Relaxed structures: Ti7Mn2

Biaxial strain was applied to Ti7Mn2 in the (001) plane. Positive strain is tensile. Indices refer to the conventional cell of the ordered crystal (C2/m). On the cubic axes of the simpler crystal in which Ti and Mn aren't told apart, (001) is of the type {310}. The atoms and the rest of the lattice relaxed, so that the only stress is the imposed one.

Ti7Mn2 (C2/m), relaxed in PBEsol (VASP):
{"group": "C2/m", "cell": {"a": 9.947, "b": 3.004, "c": 9.441, "beta": 108.47}, "sites": [["Mn", "4i", 0.1624, 0.5, 0.2177], ["Ti", "2a", 0, 0, 0], ["Ti", "4i", 0.0216, 0, 0.3205], ["Ti", "4i", 0.1769, 0.5, 0.5746], ["Ti", "4i", 0.1889, 0.5, 0.8765]]}

Ti7Mn2 (C2/m), relaxed in OFR2 (VASP):
{"group": "C2/m", "cell": {"a": 10.019, "b": 3.021, "c": 9.535, "beta": 108.81}, "sites": [["Mn", "4i", 0.1632, 0.5, 0.2179], ["Ti", "2a", 0, 0, 0], ["Ti", "4i", 0.0227, 0, 0.319], ["Ti", "4i", 0.1763, 0.5, 0.5749], ["Ti", "4i", 0.1898, 0.5, 0.876]]}

Ti7Mn2 (C2/m), -1.6% biaxial strain in the (001) plane, relaxed in r2SCAN (VASP):
{"group": "C2/m", "cell": {"a": 9.914, "b": 2.992, "c": 9.706, "beta": 108.74}, "sites": [["Mn", "4i", 0.1652, 0.5, 0.218], ["Ti", "2a", 0, 0, 0], ["Ti", "4i", 0.0242, 0, 0.3166], ["Ti", "4i", 0.1725, 0.5, 0.5733], ["Ti", "4i", 0.1899, 0.5, 0.8757]]}

Ti7Mn2 (C2/m), -1.6% biaxial strain in the (001) plane, relaxed in PBEsol (VASP):
{"group": "C2/m", "cell": {"a": 9.788, "b": 2.956, "c": 9.555, "beta": 108.16}, "sites": [["Mn", "4i", 0.1637, 0.5, 0.2174], ["Ti", "2a", 0, 0, 0], ["Ti", "4i", 0.0223, 0, 0.3196], ["Ti", "4i", 0.1742, 0.5, 0.5736], ["Ti", "4i", 0.1882, 0.5, 0.8765]]}

Ti7Mn2 (C2/m), -1.6% biaxial strain in the (001) plane, relaxed in OFR2 (VASP):
{"group": "C2/m", "cell": {"a": 9.859, "b": 2.973, "c": 9.642, "beta": 108.58}, "sites": [["Mn", "4i", 0.1644, 0.5, 0.2176], ["Ti", "2a", 0, 0, 0], ["Ti", "4i", 0.0235, 0, 0.318], ["Ti", "4i", 0.1735, 0.5, 0.5739], ["Ti", "4i", 0.1892, 0.5, 0.876]]}

Ti7Mn2 (C2/m), -0.8% biaxial strain in the (001) plane, relaxed in r2SCAN (VASP):
{"group": "C2/m", "cell": {"a": 9.995, "b": 3.016, "c": 9.652, "beta": 108.88}, "sites": [["Mn", "4i", 0.1647, 0.5, 0.2181], ["Ti", "2a", 0, 0, 0], ["Ti", "4i", 0.0238, 0, 0.3169], ["Ti", "4i", 0.1738, 0.5, 0.5737], ["Ti", "4i", 0.1902, 0.5, 0.8757]]}

Ti7Mn2 (C2/m), -0.8% biaxial strain in the (001) plane, relaxed in PBEsol (VASP):
{"group": "C2/m", "cell": {"a": 9.868, "b": 2.98, "c": 9.495, "beta": 108.29}, "sites": [["Mn", "4i", 0.1629, 0.5, 0.2175], ["Ti", "2a", 0, 0, 0], ["Ti", "4i", 0.0219, 0, 0.3201], ["Ti", "4i", 0.1757, 0.5, 0.5742], ["Ti", "4i", 0.1885, 0.5, 0.8765]]}

Ti7Mn2 (C2/m), -0.8% biaxial strain in the (001) plane, relaxed in OFR2 (VASP):
{"group": "C2/m", "cell": {"a": 9.939, "b": 2.997, "c": 9.581, "beta": 108.69}, "sites": [["Mn", "4i", 0.1635, 0.5, 0.2177], ["Ti", "2a", 0, 0, 0], ["Ti", "4i", 0.0229, 0, 0.3186], ["Ti", "4i", 0.1752, 0.5, 0.5745], ["Ti", "4i", 0.1896, 0.5, 0.876]]}

Ti7Mn2 (C2/m), +0.8% biaxial strain in the (001) plane, relaxed in r2SCAN (VASP):
{"group": "C2/m", "cell": {"a": 10.156, "b": 3.065, "c": 9.546, "beta": 109.1}, "sites": [["Mn", "4i", 0.1631, 0.5, 0.2181], ["Ti", "2a", 0, 0, 0], ["Ti", "4i", 0.0226, 0, 0.3183], ["Ti", "4i", 0.1772, 0.5, 0.575], ["Ti", "4i", 0.1908, 0.5, 0.8758]]}

Ti7Mn2 (C2/m), +0.8% biaxial strain in the (001) plane, relaxed in PBEsol (VASP):
{"group": "C2/m", "cell": {"a": 10.027, "b": 3.028, "c": 9.391, "beta": 108.66}, "sites": [["Mn", "4i", 0.1618, 0.5, 0.2179], ["Ti", "2a", 0, 0, 0], ["Ti", "4i", 0.0213, 0, 0.321], ["Ti", "4i", 0.1781, 0.5, 0.5751], ["Ti", "4i", 0.1892, 0.5, 0.8765]]}

Ti7Mn2 (C2/m), +0.8% biaxial strain in the (001) plane, relaxed in OFR2 (VASP):
{"group": "C2/m", "cell": {"a": 10.099, "b": 3.045, "c": 9.482, "beta": 108.93}, "sites": [["Mn", "4i", 0.1626, 0.5, 0.218], ["Ti", "2a", 0, 0, 0], ["Ti", "4i", 0.0222, 0, 0.3196], ["Ti", "4i", 0.1778, 0.5, 0.5754], ["Ti", "4i", 0.1901, 0.5, 0.876]]}

Ti7Mn2 (C2/m), +1.6% biaxial strain in the (001) plane, relaxed in r2SCAN (VASP):
{"group": "C2/m", "cell": {"a": 10.236, "b": 3.089, "c": 9.497, "beta": 109.22}, "sites": [["Mn", "4i", 0.1626, 0.5, 0.2183], ["Ti", "2a", 0, 0, 0], ["Ti", "4i", 0.0221, 0, 0.319], ["Ti", "4i", 0.1788, 0.5, 0.5757], ["Ti", "4i", 0.1911, 0.5, 0.8759]]}

Ti7Mn2 (C2/m), +1.6% biaxial strain in the (001) plane, relaxed in PBEsol (VASP):
{"group": "C2/m", "cell": {"a": 10.106, "b": 3.052, "c": 9.342, "beta": 108.85}, "sites": [["Mn", "4i", 0.1613, 0.5, 0.218], ["Ti", "2a", 0, 0, 0], ["Ti", "4i", 0.0211, 0, 0.3215], ["Ti", "4i", 0.1793, 0.5, 0.5756], ["Ti", "4i", 0.1895, 0.5, 0.8766]]}

Ti7Mn2 (C2/m), +1.6% biaxial strain in the (001) plane, relaxed in OFR2 (VASP):
{"group": "C2/m", "cell": {"a": 10.179, "b": 3.069, "c": 9.433, "beta": 109.05}, "sites": [["Mn", "4i", 0.162, 0.5, 0.2181], ["Ti", "2a", 0, 0, 0], ["Ti", "4i", 0.0218, 0, 0.3203], ["Ti", "4i", 0.1793, 0.5, 0.576], ["Ti", "4i", 0.1904, 0.5, 0.8761]]}

Ti7Mn2 (C2/m), +1.6% biaxial strain in the (001) plane, other dimensions held, relaxed in r2SCAN (VASP):
{"group": "C2/m", "cell": {"a": 10.236, "b": 3.089, "c": 9.614, "beta": 109.25}, "sites": [["Mn", "4i", 0.1633, 0.5, 0.2182], ["Ti", "2a", 0, 0, 0], ["Ti", "4i", 0.023, 0, 0.3175], ["Ti", "4i", 0.1775, 0.5, 0.5753], ["Ti", "4i", 0.1912, 0.5, 0.8757]]}

Ti7Mn2 (C2/m), +1.6% biaxial strain in the (001) plane, other dimensions held, relaxed in PBEsol (VASP):
{"group": "C2/m", "cell": {"a": 10.106, "b": 3.052, "c": 9.458, "beta": 108.75}, "sites": [["Mn", "4i", 0.1621, 0.5, 0.2181], ["Ti", "2a", 0, 0, 0], ["Ti", "4i", 0.022, 0, 0.32], ["Ti", "4i", 0.1783, 0.5, 0.5751], ["Ti", "4i", 0.19, 0.5, 0.8762]]}

Ti7Mn2 (C2/m), +1.6% biaxial strain in the (001) plane, other dimensions held, relaxed in OFR2 (VASP):
{"group": "C2/m", "cell": {"a": 10.179, "b": 3.069, "c": 9.551, "beta": 109.08}, "sites": [["Mn", "4i", 0.1627, 0.5, 0.2182], ["Ti", "2a", 0, 0, 0], ["Ti", "4i", 0.0226, 0, 0.3189], ["Ti", "4i", 0.1782, 0.5, 0.5758], ["Ti", "4i", 0.1907, 0.5, 0.8758]]}
